Relaxed point defects in NbPO5 (P212121)

Each is one defect in a periodic cell, named by the atoms that it adds and removes. Nearby atoms may have rearranged, and its site needn't be the most stable one. Unless it was free, the lattice is the bulk crystal's, which may come from another functional.

One interstitial P atom (Nb16O80P17, charge +4, atomic moments summing to 0.9 μB), loosely relaxed in r2SCAN:
113
Lattice="10.6385 6.6786 0 10.6385 -6.6786 0 0 6.6786 -11.292" pbc="T T T"
O 8.278 8.1 -11.209
O 5.506 8.228 -11.25
O 10.937 8.821 -11.24
O 8.18 1.662 -11.075
P 11.705 3.131 -11.096
O 12.928 2.274 -10.728
Nb 6.898 6.935 -10.574
Nb 17.118 7.334 -10.556
O 14.862 4.029 -10.456
Nb 11.976 7.456 -10.539
Nb 11.908 0.312 -10.398
O 3.77 3.803 -10.265
O 8.496 5.175 -10.306
O 9.047 10.558 -10.272
O 10.899 3.997 -10.128
O 20.987 5.973 -10.09
O 13.102 5.739 -10.026
O 15.527 6.358 -9.99
O 5.305 5.738 -9.872
O 2.796 6.061 -9.781
O 18.496 6.018 -9.705
P 14.491 5.29 -9.649
O 10.512 6.433 -9.552
P 4.026 5.065 -9.462
P 9.767 5.139 -9.497
P 19.734 5.183 -9.523
O 6.452 1.592 -8.846
O 6.915 7.835 -8.848
O 12.26 8.322 -8.834
O 11.548 1.281 -8.728
O 14.597 4.979 -8.172
O 9.6 4.632 -8.107
O 20.042 4.932 -8.064
O 3.92 4.804 -7.98
O 13.331 2.59 -7.553
O 16.259 2.842 -7.473
P 6.78 8.532 -7.472
P 12.033 1.837 -7.358
P 6.736 1.929 -7.373
O 8.148 2.446 -7.257
P 12.137 8.514 -7.306
O 8.104 9.194 -7.153
O 10.977 9.443 -7
O 2.841 2.405 -6.89
O 5.692 2.93 -6.911
O 10.943 2.676 -6.753
O 11.947 7.15 -6.652
O 6.582 0.648 -6.545
O 12.28 0.581 -6.508
Nb 14.693 3.827 -6.549
O 6.462 7.395 -6.502
Nb 9.313 3.839 -6.263
Nb 20.034 3.914 -6.34
Nb 4.043 3.84 -6.184
O 7.755 4.858 -5.921
O 13.167 4.743 -5.762
O 18.491 4.889 -5.758
O 15.81 5.089 -5.686
O 10.522 -1.474 -5.57
O 2.486 4.772 -5.551
O 10.456 5.126 -5.446
O 5.104 5.234 -5.428
O 14.725 2.495 -5.085
Nb 6.641 -0.556 -4.991
Nb 12.062 6.049 -4.977
Nb 6.679 6.165 -4.987
Nb 12.059 -0.503 -4.897
O 8.425 7.166 -4.67
O 9.13 2.747 -4.643
O 20.017 2.809 -4.647
O 4.151 2.77 -4.512
O 13.58 7.252 -4.31
O 8.231 0.473 -4.178
O 10.727 0.871 -4.18
O 13.666 0.455 -4.097
O 10.856 7.541 -4.093
P 9.461 8.077 -4.09
O 5.399 0.716 -3.887
O 16.17 0.832 -3.915
P 9.354 1.442 -3.866
P 14.796 1.467 -3.947
P 4.069 1.43 -3.776
O 6.545 -1.665 -3.329
O 12.085 5.193 -3.171
O 6.873 5.251 -3.216
O 11.818 -1.497 -3.09
O 19.672 1.526 -2.557
O 14.597 2.203 -2.614
O 9.35 1.825 -2.38
O 3.777 1.793 -2.273
P 6.337 -1.824 -1.852
P 6.645 4.873 -1.769
P 11.287 -1.595 -1.711
O 5.292 4.097 -1.666
P 11.827 4.906 -1.708
O 9.957 -2.347 -1.607
O 7.258 -3.029 -1.471
O 4.926 -2.176 -1.465
O 10.42 4.418 -1.456
O 7.71 3.904 -1.327
O 12.852 3.901 -1.204
Nb 8.843 -3.985 -1.119
O 6.822 -0.619 -1.074
O 12.289 -2.667 -0.954
O 17.225 -0.563 -0.888
O 11.324 -0.352 -0.895
O 12.059 6.236 -0.9
Nb 14.507 2.865 -0.783
Nb 9.271 2.817 -0.693
Nb 4.322 2.751 -0.645
O 10.734 -4.633 -0.271
O 16.162 1.971 -0.203
O 13.552 1.361 -0.143

O in place of one Nb atom (Nb15O81P16, charge +1, atomic moments summing to 1.7 μB), loosely relaxed in r2SCAN:
112
Lattice="10.6385 6.6786 0 10.6385 -6.6786 0 0 6.6786 -11.292" pbc="T T T"
O 8.074 8.132 -11.174
O 8.301 1.445 -11.13
O 13.521 8.101 -11.132
O 13.313 1.545 -10.995
O 12.001 1.41 -10.828
Nb 6.556 7.171 -10.561
Nb 17.253 7.229 -10.56
Nb 11.912 7.216 -10.536
O 3.998 3.866 -10.423
O 9.274 3.938 -10.383
O 14.67 3.952 -10.382
O 9.236 10.579 -10.427
O 20.801 6.205 -10.207
O 4.917 6.116 -9.999
O 15.612 6.216 -9.968
O 10.283 6.169 -9.926
O 2.392 5.653 -9.678
O 13.14 5.793 -9.709
P 3.835 5.129 -9.581
P 19.825 5.176 -9.601
O 7.812 5.813 -9.63
O 18.441 5.809 -9.613
P 9.199 5.194 -9.5
P 14.535 5.223 -9.54
O 6.605 1.555 -8.869
O 6.473 8.193 -8.877
O 11.902 8.188 -8.82
O 11.382 2.011 -8.738
O 20.161 4.808 -8.152
O 4.04 4.808 -8.103
O 9.466 4.774 -8.055
O 14.749 4.875 -8.072
P 6.791 1.891 -7.379
P 6.749 8.575 -7.417
P 12.037 1.948 -7.342
O 13.451 2.495 -7.295
P 12.105 8.499 -7.332
O 8.14 9.177 -7.319
O 8.19 2.438 -7.172
O 13.491 9.09 -7.147
O 5.72 2.894 -6.987
O 16.312 2.852 -6.943
O 11.013 9.463 -6.886
O 12.039 0.549 -6.719
O 6.6 0.603 -6.576
O 11.051 2.84 -6.596
O 11.981 7.185 -6.567
O 6.694 7.286 -6.595
Nb 20.01 3.878 -6.405
Nb 4.057 3.871 -6.328
Nb 9.328 3.911 -6.258
Nb 14.658 3.901 -6.338
O 18.421 4.833 -5.882
O 2.461 4.779 -5.79
O 7.757 4.847 -5.829
O 13.087 4.798 -5.734
O 10.432 -1.468 -5.55
O 5.12 5.228 -5.508
O 15.756 5.186 -5.47
O 10.423 5.2 -5.369
Nb 6.714 -0.574 -4.966
Nb 12.013 -0.529 -5.025
Nb 6.695 6.172 -4.958
Nb 12.016 6.128 -4.858
O 4.111 2.752 -4.687
O 14.608 2.753 -4.707
O 19.899 2.792 -4.709
O 9.19 2.806 -4.593
O 8.362 0.465 -4.401
O 13.684 0.466 -4.431
O 13.686 7.191 -4.375
O 8.354 7.186 -4.323
O 10.82 0.943 -4.211
O 16.141 0.895 -4.093
O 10.827 7.62 -4.097
O 5.513 0.816 -3.97
P 4.137 1.446 -3.887
P 9.416 1.45 -3.925
P 14.732 1.443 -3.937
P 9.429 8.179 -3.913
O 6.836 -1.565 -3.223
O 12.009 -1.423 -3.243
O 6.761 5.197 -3.219
O 12.093 5.304 -3.055
O 14.505 1.707 -2.452
O 9.245 1.643 -2.415
O 3.827 1.819 -2.426
O 19.901 1.815 -2.414
P 6.527 -1.921 -1.777
P 11.84 -1.812 -1.781
P 6.593 4.79 -1.766
O 10.477 4.064 -1.664
O 15.802 4.117 -1.666
O 10.5 -2.508 -1.603
O 5.183 4.182 -1.617
P 11.852 4.737 -1.639
O 13.016 -2.708 -1.384
O 12.946 3.691 -1.386
O 7.631 3.754 -1.404
O 7.616 -2.919 -1.308
O 6.633 -0.676 -0.906
O 17.338 -0.661 -0.875
O 11.884 -0.554 -0.921
Nb 9.26 2.708 -0.753
Nb 14.562 2.706 -0.751
Nb 3.961 2.884 -0.776
Nb 9.204 -3.862 -0.72
O 11.933 5.827 -0.585
O 11.31 -4.493 -0.338
O 16.222 1.811 -0.198
O 5.331 1.756 -0.136
O 10.814 1.847 -0.079

O in place of one Nb atom (Nb15O81P16, charge +3, atomic moments summing to 1.7 μB), loosely relaxed in r2SCAN:
112
Lattice="10.6385 6.6786 0 10.6385 -6.6786 0 0 6.6786 -11.292" pbc="T T T"
O 8.019 8.143 -11.27
O 8.354 1.448 -11.079
O 13.541 8.083 -11.078
O 12 1.46 -10.934
O 13.278 1.578 -10.922
O 4.193 3.849 -10.569
Nb 6.533 7.182 -10.59
Nb 11.921 7.19 -10.49
Nb 17.301 7.2 -10.546
O 9.268 3.907 -10.347
O 14.687 3.863 -10.303
O 2.215 5.384 -10.325
O 9.114 10.471 -10.266
O 20.784 6.128 -10.166
O 15.673 6.117 -10.014
O 4.713 6.233 -10.034
O 10.261 6.16 -9.962
P 3.764 5.087 -9.811
O 7.784 5.811 -9.711
O 13.176 5.766 -9.745
O 18.48 5.806 -9.554
P 19.816 5.099 -9.492
P 9.176 5.198 -9.514
P 14.562 5.18 -9.519
O 6.612 1.49 -8.863
O 6.458 8.206 -8.917
O 11.848 8.116 -8.766
O 11.392 1.836 -8.679
O 3.573 4.799 -8.335
O 20.27 4.832 -8.076
O 9.423 4.861 -8.044
O 14.737 4.905 -8.03
P 6.74 8.605 -7.452
P 6.774 1.979 -7.411
O 8.087 9.305 -7.381
P 12.073 1.921 -7.279
O 13.467 2.5 -7.277
P 12.053 8.45 -7.281
O 8.175 2.526 -7.235
O 5.684 3.022 -7.202
O 13.45 9.036 -7.138
O 16.257 2.8 -6.929
O 10.972 9.416 -6.825
O 11.061 2.894 -6.687
O 6.813 7.299 -6.657
O 12.04 0.55 -6.619
O 6.57 0.779 -6.478
Nb 3.979 3.901 -6.497
O 11.941 7.138 -6.507
Nb 14.666 3.925 -6.286
Nb 19.984 3.869 -6.333
Nb 9.334 3.951 -6.266
O 18.454 4.957 -5.882
O 2.439 4.748 -5.796
O 7.749 4.818 -5.801
O 5.086 5.298 -5.748
O 13.116 4.827 -5.598
O 10.439 -1.523 -5.456
O 15.806 5.188 -5.471
O 10.453 5.17 -5.277
Nb 6.632 6.177 -5.045
Nb 12.012 -0.587 -4.949
Nb 6.727 -0.48 -4.943
O 4.216 2.794 -4.847
Nb 12.013 6.156 -4.778
O 19.784 2.747 -4.712
O 9.256 2.776 -4.669
O 14.534 2.751 -4.662
O 13.708 0.396 -4.437
O 13.631 7.325 -4.36
O 8.316 7.119 -4.291
O 8.357 0.509 -4.237
O 10.844 0.896 -4.161
O 16.156 0.94 -4.207
O 10.774 7.631 -4.052
P 14.731 1.409 -3.974
P 4.134 1.554 -3.952
O 5.464 0.826 -3.932
P 9.469 1.483 -3.894
P 9.355 8.139 -3.897
O 6.656 5.211 -3.281
O 6.836 -1.525 -3.226
O 12.039 -1.518 -3.178
O 12.162 5.478 -2.815
O 14.556 1.556 -2.457
O 3.834 2.068 -2.52
O 9.416 1.847 -2.402
O 19.809 1.838 -2.408
P 6.417 -1.916 -1.825
O 15.747 4.023 -1.829
P 6.707 4.875 -1.809
P 11.843 -1.825 -1.698
O 10.519 -2.568 -1.499
O 15.932 -2.387 -1.493
O 12.964 3.506 -1.451
O 7.764 3.848 -1.498
P 12.06 4.715 -1.508
O 7.528 -2.877 -1.275
O 13.007 -2.682 -1.198
O 10.633 4.348 -1.18
O 6.435 -0.711 -0.897
O 17.512 -0.579 -0.933
O 11.835 -0.519 -0.92
Nb 14.624 2.564 -0.799
Nb 4.078 3 -0.825
O 11.385 -4.766 -0.668
Nb 9.073 -3.812 -0.745
Nb 9.305 2.756 -0.675
O 2.122 -0.876 -0.473
O 5.305 1.751 -0.2
O 16.287 1.763 -0.219
O 10.824 1.861 -0.017

O in place of one Nb atom (Nb15O81P16, charge -1, atomic moments summing to 1.7 μB), loosely relaxed in r2SCAN:
112
Lattice="10.6385 6.6786 0 10.6385 -6.6786 0 0 6.6786 -11.292" pbc="T T T"
O 8.283 1.456 -11.16
O 8.074 8.128 -11.134
O 13.502 8.133 -11.136
O 2.66 8.181 -11.111
O 11.975 1.334 -10.932
Nb 11.917 7.214 -10.551
Nb 17.24 7.253 -10.552
Nb 6.525 7.152 -10.53
O 9.223 10.606 -10.47
O 4.026 3.878 -10.364
O 9.286 3.929 -10.389
O 14.656 3.983 -10.418
O 20.876 6.181 -10.192
O 4.987 6.092 -9.955
O 10.311 6.14 -9.895
O 15.606 6.24 -9.944
O 13.148 5.812 -9.662
O 18.438 5.831 -9.657
P 19.844 5.222 -9.645
O 7.836 5.805 -9.622
P 3.825 5.164 -9.496
P 9.214 5.171 -9.485
P 14.54 5.229 -9.535
O 2.489 5.725 -9.538
O 6.618 1.607 -8.858
O 6.487 8.199 -8.854
O 11.899 8.204 -8.841
O 11.476 2.03 -8.75
O 20.121 4.826 -8.178
O 4.276 4.73 -8.07
O 14.8 4.83 -8.091
O 9.452 4.723 -8.046
P 6.819 1.853 -7.351
P 11.98 2.001 -7.386
P 6.777 8.566 -7.395
P 12.13 8.55 -7.369
O 8.17 9.157 -7.303
O 13.438 2.512 -7.205
O 13.521 9.13 -7.212
O 8.219 2.394 -7.123
O 5.762 2.817 -6.851
O 16.341 2.842 -6.911
O 11.051 9.53 -6.938
O 11.99 0.614 -6.667
O 6.642 0.509 -6.647
O 6.703 7.271 -6.586
O 12 7.259 -6.569
O 11.079 2.881 -6.468
Nb 14.647 3.852 -6.362
Nb 20.039 3.917 -6.426
Nb 4.091 3.897 -6.337
Nb 9.39 3.855 -6.238
O 18.427 4.792 -5.859
O 2.489 4.841 -5.839
O 7.769 4.837 -5.788
O 13.098 4.842 -5.828
O 10.444 -1.449 -5.558
O 15.75 5.182 -5.466
O 5.133 5.217 -5.438
O 10.4 5.268 -5.425
Nb 12.038 -0.486 -5.058
Nb 6.694 -0.604 -4.983
Nb 12.025 6.131 -4.913
Nb 6.732 6.151 -4.943
O 4.018 2.749 -4.683
O 14.637 2.794 -4.674
O 19.983 2.781 -4.746
O 8.348 0.475 -4.45
O 9.179 2.818 -4.532
O 13.679 0.524 -4.402
O 13.698 7.146 -4.342
O 8.384 7.198 -4.344
O 10.794 0.931 -4.147
O 16.142 0.906 -4.054
O 5.526 0.858 -4.049
O 10.859 7.594 -4.047
P 4.134 1.445 -3.906
P 9.385 1.436 -3.899
P 14.746 1.482 -3.894
P 9.465 8.182 -3.925
O 12.059 -1.412 -3.257
O 6.829 -1.538 -3.209
O 12.104 5.108 -3.22
O 6.787 5.215 -3.188
O 9.146 1.584 -2.393
O 3.883 1.789 -2.428
O 14.485 1.788 -2.423
O 19.88 1.848 -2.443
P 6.553 -1.91 -1.759
P 11.852 -1.817 -1.809
O 10.469 3.907 -1.775
P 11.758 4.725 -1.765
P 6.554 4.79 -1.749
O 10.488 -2.464 -1.638
O 15.817 4.147 -1.635
O 5.149 4.184 -1.644
O 13.001 -2.753 -1.413
O 7.588 3.75 -1.375
O 7.638 -2.898 -1.302
O 12.919 3.842 -1.27
O 11.56 6.003 -0.996
O 6.653 -0.652 -0.899
O 17.284 -0.658 -0.858
O 11.939 -0.577 -0.917
Nb 3.934 2.846 -0.768
Nb 9.255 -3.888 -0.716
Nb 9.21 2.69 -0.737
Nb 14.536 2.803 -0.686
O 11.265 -4.529 -0.429
O 16.194 1.832 -0.168
O 5.335 1.765 -0.106
O 10.781 1.802 -0.076

O in place of one Nb atom (Nb15O81P16, charge -3), loosely relaxed in r2SCAN:
112
Lattice="10.6385 6.6786 0 10.6385 -6.6786 0 0 6.6786 -11.292" pbc="T T T"
O 13.231 1.628 -11.203
O 18.871 8.108 -11.158
O 13.494 8.115 -11.118
O 8.111 8.173 -11.142
O 11.949 1.186 -10.941
Nb 6.593 7.203 -10.56
Nb 11.914 7.196 -10.569
Nb 17.232 7.247 -10.56
O 14.676 4.012 -10.453
O 3.919 3.935 -10.379
O 9.225 3.948 -10.427
O 9.206 10.644 -10.386
O 5.051 6.086 -9.957
O 10.143 -0.399 -9.937
O 10.307 6.123 -9.917
O 15.548 6.292 -9.916
O 18.307 5.775 -9.661
P 19.78 5.3 -9.561
O 13.119 5.778 -9.644
O 7.846 5.853 -9.569
P 3.865 5.218 -9.48
P 9.2 5.164 -9.513
P 14.532 5.226 -9.547
O 2.564 5.861 -9.423
O 6.51 8.253 -8.854
O 6.592 1.603 -8.838
O 11.858 8.154 -8.837
O 11.631 2.211 -8.734
O 4.343 4.707 -8.072
O 9.456 4.68 -8.085
O 14.821 4.775 -8.116
O 19.91 4.789 -8.083
P 6.768 8.521 -7.374
P 12.115 8.573 -7.392
P 6.82 1.819 -7.34
P 12.019 2.033 -7.35
O 13.506 9.174 -7.309
O 8.173 9.06 -7.183
O 8.213 2.391 -7.131
O 13.495 2.445 -7.058
O 11.051 9.588 -7.007
O 16.361 2.823 -6.865
O 5.751 2.744 -6.787
O 11.931 0.607 -6.712
O 6.717 0.463 -6.641
O 6.619 7.193 -6.632
O 12.011 7.349 -6.504
O 11.095 2.88 -6.416
Nb 4.078 3.872 -6.35
Nb 14.677 3.865 -6.352
Nb 20.021 3.885 -6.386
Nb 9.394 3.856 -6.273
O 13.105 4.876 -5.96
O 2.501 4.876 -5.874
O 7.747 4.812 -5.808
O 18.43 4.736 -5.714
O 10.359 5.329 -5.567
O 10.45 -1.455 -5.546
O 15.758 5.214 -5.466
O 5.12 5.139 -5.386
Nb 12.023 -0.469 -5.079
Nb 6.705 -0.593 -4.927
Nb 6.715 6.117 -4.944
Nb 12.017 6.058 -4.929
O 3.861 2.666 -4.736
O 20.115 2.716 -4.73
O 14.673 2.868 -4.601
O 9.175 2.851 -4.542
O 8.328 0.516 -4.357
O 13.652 0.601 -4.442
O 8.375 7.184 -4.424
O 13.682 7.027 -4.28
O 10.782 0.949 -4.164
O 5.493 0.882 -4.099
O 16.127 0.902 -4.125
O 10.843 7.451 -3.972
P 4.076 1.404 -3.905
P 9.393 1.49 -3.864
P 14.751 1.509 -3.896
P 9.473 8.11 -3.909
O 12.019 4.78 -3.458
O 12.066 -1.39 -3.276
O 6.771 -1.516 -3.174
O 6.795 5.226 -3.179
O 19.805 1.773 -2.458
O 9.221 1.7 -2.364
O 14.551 1.726 -2.404
O 3.868 1.757 -2.441
P 11.885 4.753 -1.887
P 11.832 -1.836 -1.838
O 10.459 -2.473 -1.704
P 6.573 -1.94 -1.715
O 5.132 4.128 -1.695
P 6.502 4.78 -1.744
O 10.496 4.097 -1.63
O 15.807 4.176 -1.578
O 12.956 -2.786 -1.442
O 12.937 3.706 -1.418
O 12.078 6.09 -1.355
O 7.633 -2.952 -1.341
O 7.596 3.808 -1.338
O 6.721 -0.674 -0.866
O 11.911 -0.599 -0.93
O 17.175 -0.645 -0.874
Nb 9.332 -3.958 -0.709
Nb 3.873 2.771 -0.733
Nb 9.269 2.832 -0.675
Nb 14.537 2.806 -0.679
O 11.045 -4.653 -0.287
O 5.367 1.76 -0.115
O 10.798 1.835 -0.061
O 16.166 1.869 -0.13

O in place of one Nb atom (Nb15O81P16, charge -5), loosely relaxed in r2SCAN:
112
Lattice="10.6385 6.6786 0 10.6385 -6.6786 0 0 6.6786 -11.292" pbc="T T T"
O 10.799 8.576 -11.289
O 8.132 8.071 -11.221
O 13.471 8.118 -11.129
O 18.83 8.109 -11.13
O 13.561 1.774 -11.041
O 14.876 4.212 -10.577
Nb 6.479 7.234 -10.598
Nb 11.894 7.208 -10.587
Nb 17.278 7.293 -10.56
O 4.154 3.877 -10.397
O 9.291 3.948 -10.433
O 9.014 10.579 -10.366
O 2.561 7.54 -10.216
O 20.742 6.162 -9.954
O 10.271 6.161 -9.933
O 13.091 5.731 -9.758
O 4.963 6.125 -9.826
O 15.487 6.489 -9.786
P 9.171 5.173 -9.551
P 19.689 5.244 -9.558
P 14.552 5.322 -9.602
O 7.804 5.81 -9.629
O 18.237 5.784 -9.585
P 3.972 5.043 -9.36
O 2.567 5.329 -9.101
O 6.577 8.284 -8.871
O 6.563 1.702 -8.834
O 11.463 2.239 -8.805
O 11.921 8.075 -8.796
O 14.744 4.787 -8.168
O 9.442 4.725 -8.096
O 19.827 4.721 -8.081
O 4.652 4.524 -8.029
P 11.955 2.063 -7.451
P 6.738 8.513 -7.38
P 12.132 8.558 -7.367
P 6.834 1.806 -7.337
O 2.879 2.498 -7.275
O 13.435 2.493 -7.188
O 8.216 2.417 -7.134
O 8.144 9.009 -7.08
O 11.048 9.582 -7.061
O 16.328 2.836 -6.916
O 11.916 0.634 -6.804
O 6.821 0.404 -6.719
O 6.506 7.182 -6.657
O 5.77 2.627 -6.626
O 11.082 2.905 -6.454
Nb 14.632 3.886 -6.421
Nb 20.018 3.853 -6.384
O 12.007 7.38 -6.418
Nb 4.118 3.833 -6.293
Nb 9.384 3.891 -6.303
O 2.56 4.914 -5.948
O 13.081 4.867 -5.911
O 7.737 4.848 -5.83
O 10.474 -1.449 -5.63
O 18.454 4.701 -5.648
O 15.766 5.227 -5.563
O 10.361 5.331 -5.537
O 5.141 5.084 -5.264
Nb 12.027 -0.442 -5.175
Nb 6.703 -0.59 -4.963
Nb 6.712 6.147 -4.944
Nb 12.001 6.051 -4.847
O 3.786 2.659 -4.683
O 20.235 2.734 -4.718
O 14.658 2.88 -4.666
O 9.165 2.88 -4.557
O 8.38 7.26 -4.56
O 13.658 0.617 -4.549
O 8.326 0.539 -4.374
O 10.783 0.976 -4.268
O 13.691 6.994 -4.253
O 5.488 0.909 -4.183
O 16.107 0.928 -4.117
P 4.074 1.386 -3.878
P 9.405 1.512 -3.905
P 14.72 1.531 -3.943
O 10.809 7.417 -3.886
P 9.456 8.125 -3.906
O 12.039 -1.319 -3.352
O 12.004 4.855 -3.329
O 6.692 -1.424 -3.192
O 6.95 5.391 -3.14
O 14.43 1.734 -2.467
O 19.662 1.788 -2.501
O 3.901 1.681 -2.411
O 9.3 1.699 -2.397
P 11.782 -1.764 -1.909
O 5.181 4.161 -1.913
O 10.401 -2.389 -1.809
P 6.535 4.799 -1.778
P 6.468 -1.924 -1.747
O 15.703 4.147 -1.737
P 11.849 4.806 -1.736
O 12.911 -2.686 -1.5
O 10.464 4.144 -1.532
O 7.603 3.775 -1.419
O 7.54 -2.864 -1.343
O 12.903 3.745 -1.302
O 12.06 6.137 -1.189
O 11.828 -0.519 -1.002
O 6.449 -0.658 -0.878
Nb 14.498 -3.773 -0.796
O 17.168 -0.725 -0.782
Nb 9.45 -3.952 -0.739
Nb 9.212 2.782 -0.664
Nb 14.55 2.79 -0.707
O 10.968 -4.688 -0.439
O 16.144 1.807 -0.264
O 5.472 1.85 -0.118

O in place of one Nb atom (Nb15O81P16, charge +2, atomic moments summing to 0.8 μB), loosely relaxed in r2SCAN:
112
Lattice="10.6385 6.6786 0 10.6385 -6.6786 0 0 6.6786 -11.292" pbc="T T T"
O 8.048 8.192 -11.241
O 8.366 1.437 -11.057
O 13.561 8.084 -11.091
O 13.314 1.577 -10.98
O 11.996 1.388 -10.888
Nb 6.533 7.193 -10.606
O 4.249 3.793 -10.542
Nb 11.936 7.212 -10.506
Nb 17.332 7.175 -10.528
O 2.283 5.341 -10.353
O 9.282 3.934 -10.337
O 14.683 3.899 -10.307
O 9.122 10.582 -10.335
O 20.875 6.027 -10.164
O 4.777 6.181 -10.049
O 15.655 6.166 -9.993
O 10.286 6.176 -9.939
P 3.812 5.049 -9.818
O 7.809 5.847 -9.681
O 13.166 5.783 -9.735
P 19.789 5.138 -9.467
P 9.191 5.222 -9.5
P 14.56 5.207 -9.524
O 18.442 5.824 -9.456
O 6.597 1.517 -8.864
O 6.445 8.2 -8.913
O 11.869 8.137 -8.769
O 11.338 1.907 -8.745
O 3.605 4.784 -8.338
O 20.222 4.833 -8.056
O 9.434 4.86 -8.031
O 14.741 4.92 -8.035
P 12.017 1.937 -7.353
P 6.759 1.965 -7.4
P 6.72 8.584 -7.445
O 8.057 9.302 -7.366
O 13.402 2.547 -7.333
P 12.042 8.454 -7.279
O 8.159 2.514 -7.208
O 5.671 3.005 -7.168
O 13.435 9.035 -7.102
O 16.22 2.766 -6.928
O 10.948 9.412 -6.834
O 12.046 0.551 -6.7
O 11.002 2.836 -6.652
O 6.812 7.279 -6.653
O 6.55 0.753 -6.484
Nb 3.979 3.905 -6.48
O 11.915 7.137 -6.513
Nb 9.331 3.945 -6.261
Nb 14.639 3.921 -6.314
Nb 19.963 3.862 -6.313
O 18.432 4.942 -5.864
O 2.422 4.757 -5.816
O 7.738 4.821 -5.791
O 5.074 5.297 -5.734
O 13.101 4.838 -5.633
O 10.424 -1.518 -5.47
O 15.788 5.171 -5.465
O 10.45 5.159 -5.269
Nb 12.002 -0.545 -5.008
Nb 6.636 6.163 -5.019
Nb 6.697 -0.502 -4.926
O 4.204 2.81 -4.812
Nb 12.009 6.158 -4.775
O 19.783 2.736 -4.689
O 14.492 2.762 -4.686
O 9.19 2.809 -4.624
O 13.698 0.414 -4.476
O 13.616 7.337 -4.384
O 16.143 0.966 -4.257
O 8.304 7.118 -4.268
O 8.334 0.516 -4.243
O 10.816 0.936 -4.25
O 10.765 7.612 -4.052
P 14.721 1.422 -4.002
O 5.439 0.817 -3.93
P 9.444 1.49 -3.91
P 4.114 1.559 -3.934
P 9.351 8.132 -3.868
O 6.863 -1.542 -3.219
O 12.031 -1.424 -3.217
O 6.593 5.241 -3.243
O 12.213 5.458 -2.837
O 14.566 1.56 -2.487
O 3.798 2.023 -2.497
O 9.447 1.799 -2.4
O 19.836 1.813 -2.38
P 6.512 -1.944 -1.796
O 15.82 4.024 -1.776
P 6.652 4.811 -1.786
P 11.831 -1.77 -1.747
O 10.502 -2.49 -1.569
O 7.755 3.796 -1.566
O 15.906 -2.474 -1.476
O 13.007 3.484 -1.477
P 12.108 4.694 -1.525
O 7.622 -2.897 -1.274
O 13.016 -2.624 -1.281
O 10.669 4.338 -1.224
O 6.537 -0.708 -0.897
O 17.508 -0.681 -0.856
O 11.841 -0.48 -0.931
Nb 14.691 2.545 -0.807
Nb 3.96 2.938 -0.767
Nb 9.201 -3.847 -0.694
Nb 9.31 2.758 -0.709
O 11.311 -4.561 -0.459
O 2.184 -0.911 -0.5
O 16.324 1.715 -0.269
O 5.305 1.734 -0.185
O 10.825 1.892 -0.002

O in place of one Nb atom (Nb15O81P16, charge -2, atomic moments summing to 0.9 μB), loosely relaxed in r2SCAN:
112
Lattice="10.6385 6.6786 0 10.6385 -6.6786 0 0 6.6786 -11.292" pbc="T T T"
O 8.252 1.434 -11.152
O 8.082 8.169 -11.164
O 13.496 8.119 -11.11
O 2.631 8.183 -11.109
O 11.959 1.261 -10.971
Nb 6.587 7.197 -10.551
Nb 11.912 7.201 -10.571
O 14.644 3.984 -10.452
Nb 17.188 7.23 -10.538
O 3.962 3.921 -10.367
O 9.242 3.917 -10.419
O 9.172 10.613 -10.36
O 10.151 -0.434 -9.988
O 5.036 6.099 -9.953
O 10.293 6.122 -9.959
O 15.533 6.258 -9.944
O 13.1 5.766 -9.652
O 18.317 5.793 -9.668
P 19.784 5.289 -9.567
O 7.834 5.82 -9.616
P 3.865 5.208 -9.473
P 9.202 5.163 -9.524
P 14.504 5.209 -9.543
O 2.547 5.81 -9.426
O 6.529 8.238 -8.855
O 6.564 1.592 -8.838
O 11.635 2.105 -8.788
O 11.854 8.137 -8.829
O 4.354 4.714 -8.065
O 9.461 4.708 -8.095
O 14.803 4.778 -8.117
O 19.921 4.806 -8.081
P 12.025 2 -7.393
P 6.771 8.529 -7.373
P 12.117 8.56 -7.384
P 6.815 1.83 -7.342
O 13.502 9.177 -7.311
O 8.207 2.411 -7.169
O 8.175 9.068 -7.182
O 13.489 2.447 -7.11
O 11.041 9.561 -6.99
O 16.357 2.83 -6.886
O 5.746 2.749 -6.786
O 11.945 0.601 -6.704
O 6.728 0.477 -6.636
O 6.618 7.206 -6.622
O 11.087 2.878 -6.507
O 12.035 7.33 -6.5
Nb 20.028 3.889 -6.389
Nb 4.071 3.873 -6.35
Nb 9.399 3.855 -6.287
Nb 14.667 3.852 -6.349
O 13.1 4.849 -5.922
O 2.497 4.867 -5.868
O 7.755 4.824 -5.819
O 18.428 4.742 -5.725
O 10.367 5.31 -5.554
O 10.449 -1.457 -5.544
O 15.758 5.211 -5.483
O 5.122 5.136 -5.378
Nb 12.023 -0.475 -5.072
Nb 6.709 6.116 -4.953
Nb 6.707 -0.597 -4.943
Nb 12.011 6.053 -4.916
O 3.865 2.657 -4.734
O 20.087 2.739 -4.704
O 9.188 2.832 -4.58
O 14.671 2.84 -4.622
O 13.651 0.579 -4.422
O 8.361 7.199 -4.392
O 8.323 0.509 -4.336
O 13.678 7.02 -4.253
O 10.784 0.936 -4.158
O 5.491 0.871 -4.075
O 16.125 0.886 -4.09
O 10.839 7.468 -3.986
P 4.075 1.395 -3.909
P 9.396 1.485 -3.869
P 14.747 1.495 -3.887
P 9.471 8.122 -3.91
O 12.006 4.824 -3.4
O 12.057 -1.415 -3.274
O 6.778 -1.538 -3.186
O 6.81 5.21 -3.186
O 9.234 1.741 -2.375
O 3.86 1.781 -2.437
O 14.527 1.752 -2.402
O 19.851 1.772 -2.429
P 11.834 -1.832 -1.829
P 11.875 4.807 -1.831
O 10.475 -2.488 -1.664
P 6.551 -1.923 -1.731
O 5.149 4.145 -1.683
P 6.532 4.798 -1.749
O 10.495 4.141 -1.567
O 15.803 4.165 -1.589
O 12.982 -2.768 -1.432
O 12.939 3.769 -1.36
O 7.626 -2.939 -1.33
O 7.598 3.813 -1.322
O 12.057 6.152 -1.309
O 6.7 -0.667 -0.881
O 11.923 -0.585 -0.939
O 17.186 -0.627 -0.885
Nb 3.914 2.825 -0.779
Nb 9.245 -3.938 -0.716
Nb 9.274 2.836 -0.67
Nb 14.524 2.813 -0.675
O 11.227 -4.535 -0.389
O 5.319 1.76 -0.114
O 10.795 1.837 -0.059
O 16.178 1.863 -0.133
